Relaxed point defects in Ag2PdCl4 (Pbca)

Each is one defect in a periodic cell, named by the atoms that it adds and removes. Nearby atoms may have rearranged, and its site needn't be the most stable one. Unless it was free, the lattice is the bulk crystal's, which may come from another functional.

S in place of one Cl atom (Ag16Cl31Pd8S, charge -1), loosely relaxed in r2SCAN+rVV10:
56
Lattice="-7.9974 -8.0085 0 7.9974 -8.0085 0 -7.9974 0 9.7786" pbc="T T T"
Pd -3.958 -4.023 0.026
Pd 0.021 -0.058 0.014
Cl -2.289 -10.405 0.072
Pd -0.025 -7.877 0.095
Cl 6.286 -6.559 0.244
Cl -2.2 -2.538 0.217
Cl -1.827 -6.476 0.494
Ag 2.11 -10.564 1.778
Ag -5.8 -10.699 2.042
Ag -6.203 -6.688 2.003
Ag 1.801 -6.72 2.057
Cl -3.728 -12.373 2.272
Cl -8.107 -8.557 2.294
Cl -3.908 -4.358 2.326
Cl -0.09 -8.565 2.406
Cl 0.226 -12.44 2.509
Cl -4.194 -8.551 2.599
Cl 3.941 -8.52 2.608
Cl 0.257 -4.381 2.714
Ag -1.765 -10.608 2.795
Ag -2.178 -14.68 2.852
Ag -1.83 -2.718 2.914
Ag -2.232 -6.688 2.994
Cl 2.328 -6.517 4.633
Cl -5.663 -6.431 4.602
Cl -6.136 -2.527 4.581
Pd 0.08 -11.973 4.778
Cl -6.174 -10.508 4.886
Pd -4.034 -8.051 4.864
Pd -3.973 -0.051 4.888
Cl -1.68 -13.463 4.979
Pd -7.927 -12.03 5.007
Cl -2.36 -9.602 5.11
Cl -1.666 -5.538 5.124
Cl -10.263 -9.587 5.16
Ag -6.875 -8.652 6.332
Ag -6.064 -13.42 6.921
Ag -5.811 -1.439 6.877
Ag -6.279 -5.544 7.018
Cl -8.088 -3.423 7.03
Cl -3.889 -7.607 7.13
Cl -11.912 -7.6 7.158
Cl -8.135 -11.73 7.295
Cl -4.03 -11.678 7.52
Cl 0.151 -7.57 7.527
Cl -4.245 -3.698 7.465
Ag -1.867 -9.387 7.748
Ag -9.428 -9.309 7.702
S -8.136 -7.136 7.718
Ag -10.108 -5.43 7.724
Ag -2.256 -5.459 7.774
Cl -6.245 -9.298 9.397
Cl -14.244 -9.562 9.547
Cl -5.684 -13.548 9.596
Cl -5.645 -5.55 9.692
Pd -11.961 -11.998 9.764

S in place of one Cl atom (Ag16Cl31Pd8S, charge +1, atomic moments summing to 1.7 μB), relaxed in r2SCAN+rVV10:
56
Lattice="-7.9974 -8.0085 0 7.9974 -8.0085 0 -7.9974 0 9.7786" pbc="T T T"
Pd -0.001 -0.005 0.004
Cl -2.34 -10.458 0.088
Cl -1.643 -6.427 0.09
Cl 6.282 -6.482 0.186
Cl -2.263 -2.457 0.191
Ag -6.212 -6.628 2.034
Ag -5.775 -10.605 2.066
Ag 2.186 -10.607 2.106
Cl -3.81 -12.406 2.242
Ag 1.784 -6.609 2.165
Cl -3.805 -4.445 2.245
Cl -8.155 -8.443 2.288
Cl -0.194 -8.422 2.264
Cl 0.157 -12.426 2.581
Cl -4.168 -8.381 2.615
Cl 3.836 -8.434 2.628
Cl 0.175 -4.406 2.608
Ag -2.189 -14.622 2.812
Ag -1.82 -10.608 2.804
Ag -2.155 -6.595 2.757
Ag -1.814 -2.61 2.856
Cl -6.299 -10.432 4.714
Cl -5.739 -6.45 4.733
Cl 2.277 -6.478 4.729
Cl -6.247 -2.498 4.684
Pd -8 -11.994 4.886
Pd 0.016 -12.013 4.866
Pd -11.997 -7.997 4.906
Pd -4.017 -7.988 4.899
Cl -1.713 -13.53 5.063
Cl -10.267 -9.505 5.105
Cl -2.294 -9.512 5.07
Cl -1.71 -5.531 5.062
Ag -6.211 -13.397 6.975
Ag -5.923 -9.432 7.041
Ag -5.798 -1.403 6.954
Ag -6.269 -5.677 7.121
Cl -8.099 -3.595 7.144
Cl -8.184 -11.583 7.161
Cl -11.845 -7.555 7.178
Cl -3.853 -7.614 7.183
Cl -4.285 -3.704 7.437
Cl -4.177 -11.497 7.484
S -7.734 -7.727 7.498
Cl 0.162 -7.581 7.506
Ag -10.181 -5.345 7.647
Ag -1.764 -9.414 7.701
Ag -9.718 -9.245 7.688
Ag -2.206 -5.405 7.706
Cl -5.714 -13.498 9.579
Cl -6.219 -9.568 9.622
Cl -14.273 -9.533 9.589
Pd -7.949 -8.009 9.72
Cl -5.737 -5.582 9.656
Pd -4.032 -4.022 9.73
Pd -3.989 -11.978 9.759

S in place of one Cl atom (Ag16Cl31Pd8S, charge +3), loosely relaxed in r2SCAN+rVV10:
56
Lattice="-7.9974 -8.0085 0 7.9974 -8.0085 0 -7.9974 0 9.7786" pbc="T T T"
Cl -2.38 -10.501 0.041
Pd -7.944 -7.996 0.082
Cl -1.925 -6.422 0.145
Pd -3.982 -4.036 0.061
Cl -2.22 -2.539 0.194
Cl -1.658 -14.468 0.268
Ag 2.055 -10.359 1.962
Cl -3.948 -12.343 2.223
Cl -0.085 -8.21 2.211
Ag -5.853 -10.374 2.253
Ag -6.121 -6.353 2.272
Ag 1.974 -6.338 2.316
Cl -8.024 -8.329 2.374
Cl -3.958 -4.29 2.365
Cl 0.131 -12.216 2.51
Ag -1.879 -10.383 2.643
Cl 3.894 -8.412 2.588
Cl -4.107 -8.264 2.648
Cl 0.083 -4.353 2.629
Ag -2.084 -6.324 2.67
Ag -1.844 -2.393 2.721
Ag -2.248 -14.567 2.83
Cl 1.778 -10.401 4.63
Pd 0.037 -11.882 4.8
Cl -6.164 -10.736 4.811
Cl 2.24 -6.667 4.805
Cl -5.883 -6.618 4.849
Pd -4.006 -7.994 4.947
Pd -0.022 -4.107 4.932
Pd -3.968 -0.101 4.907
Cl -1.728 -13.356 4.951
Cl -10.152 -9.522 5.048
Cl -2.211 -9.424 5.005
Cl -1.81 -5.572 5.053
Ag -5.814 -9.561 6.943
Ag -6.148 -13.565 7.061
Cl -8.017 -3.567 7.097
Ag -5.857 -1.617 7.073
Cl -8.184 -11.807 7.224
Cl -11.872 -7.817 7.19
Cl -3.831 -7.723 7.245
Ag -6.21 -5.837 7.208
Cl -4.295 -3.894 7.397
Cl -3.876 -11.953 7.531
S -8.169 -7.386 7.488
Ag -9.986 -5.689 7.462
Ag -1.789 -9.579 7.642
Ag -9.502 -9.503 7.572
Cl 0.133 -7.685 7.562
Ag -2.139 -5.627 7.7
Cl -6.323 -9.356 9.401
Cl -5.733 -13.536 9.672
Cl -14.221 -9.521 9.677
Pd -8.099 -7.868 9.668
Cl -5.861 -5.554 9.68
Pd -4.087 -4.049 9.709

S in place of one Cl atom (Ag16Cl31Pd8S, atomic moments summing to 0.9 μB), loosely relaxed in r2SCAN+rVV10:
56
Lattice="-7.9974 -8.0085 0 7.9974 -8.0085 0 -7.9974 0 9.7786" pbc="T T T"
Pd 0.01 -0.059 0.021
Cl -2.276 -10.318 0.092
Pd -0.035 -7.845 0.058
Pd -3.968 -4.049 0.053
Cl 6.287 -6.548 0.248
Cl -2.223 -2.547 0.24
Cl -1.835 -6.412 0.395
Ag 2.107 -10.546 1.781
Ag -6.242 -6.661 2.033
Ag -5.814 -10.677 2.058
Ag 1.819 -6.667 2.094
Cl -3.707 -12.317 2.275
Cl -8.114 -8.552 2.302
Cl -0.126 -8.471 2.359
Cl -3.95 -4.372 2.354
Cl 0.213 -12.414 2.505
Cl -4.237 -8.476 2.632
Cl 3.9 -8.501 2.618
Cl 0.247 -4.418 2.706
Ag -2.219 -14.671 2.827
Ag -1.759 -10.557 2.821
Ag -2.266 -6.651 2.925
Ag -1.826 -2.725 2.897
Cl -6.189 -2.477 4.577
Cl -5.817 -6.505 4.72
Cl 2.353 -6.509 4.685
Pd 0.063 -11.964 4.776
Cl -6.172 -10.581 4.891
Pd -4.076 -8.03 4.91
Pd -3.957 -0.056 4.901
Cl -1.665 -13.492 4.973
Pd -7.956 -12.068 4.996
Cl -10.227 -9.575 5.127
Cl -2.338 -9.515 5.114
Cl -1.717 -5.548 5.103
Ag -6.889 -8.676 6.273
Ag -5.847 -1.423 6.886
Ag -6.1 -13.436 6.954
Cl -8.092 -3.46 7.039
Ag -6.18 -5.461 7.108
Cl -11.848 -7.659 7.181
Cl -3.944 -7.626 7.178
Cl -8.173 -11.751 7.283
Cl -3.937 -11.784 7.535
Cl 0.138 -7.584 7.531
Cl -4.178 -3.629 7.471
Ag -10.086 -5.576 7.604
Ag -9.354 -9.336 7.654
S -8.07 -7.113 7.698
Ag -1.872 -9.405 7.765
Ag -2.275 -5.506 7.762
Cl -6.285 -9.309 9.389
Cl -5.698 -13.557 9.598
Cl -14.253 -9.563 9.556
Cl -5.576 -5.528 9.703
Pd -11.917 -11.937 9.769

S in place of one Cl atom (Ag16Cl31Pd8S, charge +2, atomic moments summing to 0.8 μB), relaxed in r2SCAN+rVV10:
56
Lattice="-7.9974 -8.0085 0 7.9974 -8.0085 0 -7.9974 0 9.7786" pbc="T T T"
Pd -0.006 -0.003 0.009
Cl -2.373 -10.485 0.075
Cl -1.634 -6.454 0.051
Cl 6.256 -6.498 0.172
Cl -2.246 -2.436 0.176
Ag -5.742 -10.524 2.113
Ag -6.227 -6.579 2.067
Ag 2.151 -10.495 2.174
Cl -3.814 -4.373 2.25
Cl -3.843 -12.398 2.258
Cl -8.147 -8.406 2.297
Cl -0.128 -8.354 2.255
Ag 1.844 -6.466 2.26
Cl 0.163 -12.349 2.568
Cl 3.809 -8.386 2.648
Cl -4.155 -8.317 2.588
Cl 0.189 -4.346 2.586
Ag -1.824 -10.551 2.735
Ag -2.133 -6.52 2.671
Ag -2.183 -14.614 2.789
Ag -1.813 -2.569 2.845
Cl -6.317 -10.402 4.727
Cl -5.743 -6.439 4.736
Cl -6.218 -2.509 4.734
Cl 2.202 -6.518 4.8
Pd 0.02 -12.01 4.865
Pd -12.026 -7.998 4.938
Pd -4.004 -7.968 4.875
Pd -0.02 -3.966 4.869
Cl -1.73 -13.506 5.025
Cl -2.262 -9.474 5.005
Cl -1.716 -5.533 5.004
Cl -10.276 -9.478 5.093
Ag -6.231 -13.442 7.049
Ag -5.823 -1.511 7.035
Ag -5.911 -9.538 7.08
Cl -8.218 -11.629 7.15
Cl -3.844 -7.652 7.166
Cl -11.868 -7.603 7.211
Ag -6.236 -5.777 7.159
Cl -8.109 -3.653 7.154
Cl -4.307 -3.794 7.443
Cl -4.151 -11.532 7.467
S -7.703 -7.794 7.478
Cl 0.152 -7.622 7.502
Ag -1.768 -9.486 7.632
Ag -2.182 -5.496 7.644
Ag -10.166 -5.432 7.595
Ag -9.723 -9.277 7.669
Cl -5.708 -13.473 9.606
Cl -6.18 -9.58 9.635
Cl -14.244 -9.494 9.615
Pd -7.922 -8.028 9.702
Cl -5.788 -5.602 9.677
Pd -4.059 -4.059 9.744
Pd -3.975 -11.96 9.76
